Relaxed structures from a DFT study of the reaction Zr-O + NH3 → Zr-NH2 + H-O of one molecule with one Zr-O bond in amorphous ZrO2

They can include metastable forms, forms that only their symmetry keeps from distorting, and reference structures, such as a clean host or a free molecule. Many lattices were held, and may come from another functional. Learned potentials proposed many of the starting structures, and made any amorphous part.

A cell of the film with the gas or its products, at a minimum along the reaction's path (3 H, 1 N, 72 O and 36 Zr atoms), relaxed in r2SCAN+rVV10:
112
Lattice="10.8604 0.1515 -0.11 0.1508 10.7587 0.045 -0.1126 0.0447 11.4632" pbc="T T T"
H 1.978 6.875 0.086
O 0.215 0.612 0.321
O 2.121 2.886 0.343
O 10.083 3.092 0.301
O 9.945 9.28 0.344
Zr 10.368 5.123 0.355
Zr 6.981 5.696 0.427
Zr 7.969 9.459 0.36
H 0.111 7.271 0.451
Zr 3.989 7.509 0.869
O 6.112 3.802 1.151
O 7.655 7.631 1.177
O 6.624 10.7 1.227
Zr 4.619 10.704 1.384
O 1.636 9.006 1.521
Zr 0.882 1.971 1.61
O 8.584 4.965 1.721
O 10.467 6.839 1.869
O 2.704 6.42 1.998
O 2.685 0.766 2.14
O 8.903 10.472 2.067
O 0.389 4.125 2.312
Zr 10.51 9.15 2.368
O 4.353 8.784 2.505
O 6.005 6.206 2.565
O 10.201 1.866 2.941
O 5.258 1.155 2.96
O 7.567 2.581 3.047
Zr 8.493 6.633 3.022
Zr 7.326 0.557 3.101
Zr 5.974 4.022 3.196
Zr 1.212 5.852 3.2
Zr 9.358 3.632 3.367
Zr 2.452 9.104 3.546
O 4.078 3.622 3.571
O 9.154 8.424 3.62
O 0.746 10.288 3.744
Zr 3.502 1.718 3.809
O 1.004 7.754 3.895
O 6.621 9.538 3.897
O 7.738 4.881 4.074
Zr 5.454 7.75 4.103
O 10.109 5.645 4.22
O 1.587 2.351 4.267
O 3.566 10.454 4.639
O 7.377 7.172 4.736
O 8.647 0.154 4.762
Zr 10.578 1.006 4.882
O 3.502 7.818 4.88
O 1.844 5.229 5.098
O 5.177 6.004 5.246
O 9.641 2.852 5.263
O 6.209 3.495 5.421
Zr 8.054 9.049 5.382
O 3.737 1.893 5.919
Zr 7.026 5.396 5.934
Zr 2.072 3.324 6.038
O 9.783 7.992 6.063
O 5.845 8.768 6.146
Zr 10.702 6.169 6.163
Zr 3.413 6.361 6.367
Zr 4.651 10.446 6.366
O 6.096 0.924 6.594
O 0.778 1.762 6.649
O 8.971 4.92 6.796
O 0.128 10.186 6.767
O 3.697 4.321 6.872
Zr 5.265 2.843 7.008
O 1.556 6.869 7.119
O 0.705 4.298 7.276
O 7.514 6.89 7.334
Zr 9.939 3.137 7.366
O 8.103 9.544 7.44
O 3.097 10.35 7.619
O 6.271 4.604 7.819
Zr 10.123 8.957 7.841
O 8.795 1.528 7.918
O 4.577 7.036 7.955
Zr 1.158 0.377 8.209
O 10.098 6.775 8.319
Zr 6.371 8.208 8.295
O 5.433 10.046 8.45
Zr 7.229 0.478 8.523
O 2.913 1.916 8.628
O 5.695 1.849 8.914
Zr 8.184 5.483 8.864
O 1.055 8.679 8.944
O 0.428 2.184 9.157
O 9.123 3.737 9.163
O 2.848 5.36 9.164
Zr 1.203 6.55 9.227
Zr 4.91 5.434 9.359
O 10.364 10.604 9.388
Zr 3.912 0.322 9.517
O 6.598 6.791 9.723
O 7.464 9.45 9.847
Zr 2.221 3.43 9.943
O 4.311 3.655 10.166
O 2.213 10.681 10.153
Zr 9.701 1.819 10.259
O 6.748 4.409 10.253
O 0.685 4.81 10.342
O 7.685 1.345 10.502
H 9.838 7.492 10.586
O 8.689 5.905 10.815
N 10.83 7.412 10.78
Zr 5.978 2.656 10.921
O 2.365 7.474 10.912
Zr 0.812 9.427 10.978
O 4.448 1.282 11.258
O 4.347 9.343 11.341
O 4.872 6.171 11.357

A cell of the film after the reaction (3 H, 1 N, 72 O and 36 Zr atoms), relaxed in r2SCAN+rVV10:
112
Lattice="10.8604 0.1515 -0.11 0.1508 10.7587 0.045 -0.1126 0.0447 11.4632" pbc="T T T"
O 9.929 9.087 0.245
O 10.082 3.063 0.324
Zr 7.953 9.398 0.33
O 0.169 0.539 0.373
O 2.05 2.871 0.353
Zr 10.362 5.123 0.368
Zr 6.923 5.742 0.487
H 1.043 7.078 0.612
Zr 3.698 7.553 0.789
O 6.069 3.819 1.179
O 7.614 7.633 1.234
O 6.644 10.706 1.181
O 1.748 8.932 1.431
Zr 4.638 10.694 1.372
Zr 0.849 1.924 1.641
O 8.557 4.952 1.738
O 2.594 6.325 1.899
O 10.381 6.82 1.945
O 8.924 10.394 1.985
O 2.685 0.717 2.153
O 0.344 4.106 2.343
Zr 10.493 9.041 2.33
O 4.322 8.724 2.434
O 6.08 6.147 2.635
O 10.14 1.838 2.938
Zr 7.347 0.536 3.037
O 5.273 1.14 2.965
O 7.55 2.563 3.046
Zr 8.461 6.608 3.065
Zr 5.979 4.005 3.228
Zr 1.16 5.83 3.219
Zr 9.338 3.623 3.377
Zr 2.454 9.144 3.517
O 4.071 3.614 3.587
O 9.143 8.425 3.633
O 0.712 10.273 3.667
Zr 3.51 1.711 3.802
O 1.015 7.768 3.835
O 6.609 9.516 3.847
O 7.744 4.845 4.142
Zr 5.434 7.734 4.083
O 1.569 2.326 4.221
O 10.099 5.636 4.268
O 3.565 10.448 4.64
O 8.618 0.15 4.721
O 7.352 7.169 4.775
O 3.471 7.81 4.837
Zr 10.551 0.979 4.864
O 1.829 5.242 5.094
O 9.63 2.832 5.265
O 5.152 6.022 5.276
Zr 8.011 9.06 5.364
O 6.164 3.504 5.473
O 3.688 1.897 5.918
Zr 2.032 3.319 6.007
Zr 6.991 5.393 5.983
O 9.726 7.978 6.093
O 5.793 8.788 6.132
Zr 10.665 6.163 6.199
Zr 3.375 6.375 6.361
Zr 4.604 10.458 6.397
O 6.03 0.95 6.627
O 0.758 1.744 6.625
O 10.912 10.325 6.665
O 8.939 4.931 6.833
O 3.629 4.336 6.865
Zr 5.189 2.871 7.052
O 1.526 6.856 7.149
O 0.665 4.282 7.249
Zr 9.889 3.133 7.373
O 7.476 6.894 7.383
O 8.015 9.576 7.407
O 3.041 10.324 7.644
O 8.741 1.524 7.869
O 6.194 4.629 7.864
Zr 9.998 8.954 7.866
O 4.512 7.066 7.997
Zr 1.096 0.378 8.187
Zr 6.329 8.226 8.308
O 10.031 6.786 8.399
Zr 7.18 0.508 8.517
O 5.38 10.06 8.474
O 2.886 1.942 8.623
O 5.636 1.863 8.945
Zr 8.177 5.519 8.929
O 0.865 8.651 8.985
O 0.373 2.177 9.135
O 9.04 3.721 9.175
O 2.8 5.333 9.206
Zr 1.154 6.488 9.271
Zr 4.869 5.473 9.423
O 10.313 10.651 9.4
Zr 3.888 0.364 9.556
H 3.203 8.218 9.748
O 6.552 6.837 9.773
O 7.464 9.465 9.811
Zr 2.162 3.415 9.948
O 2.157 10.72 10.134
O 4.285 3.685 10.195
O 0.545 4.708 10.216
Zr 9.666 1.825 10.274
O 6.723 4.47 10.31
O 2.634 7.769 10.395
O 7.652 1.388 10.483
Zr 5.948 2.694 10.943
O 8.714 6 10.86
Zr 0.797 9.445 10.943
N 0.403 7.045 11.208
O 4.408 1.339 11.298
H 10.317 7.524 11.291
O 4.34 9.452 11.28
O 4.798 6.257 11.432
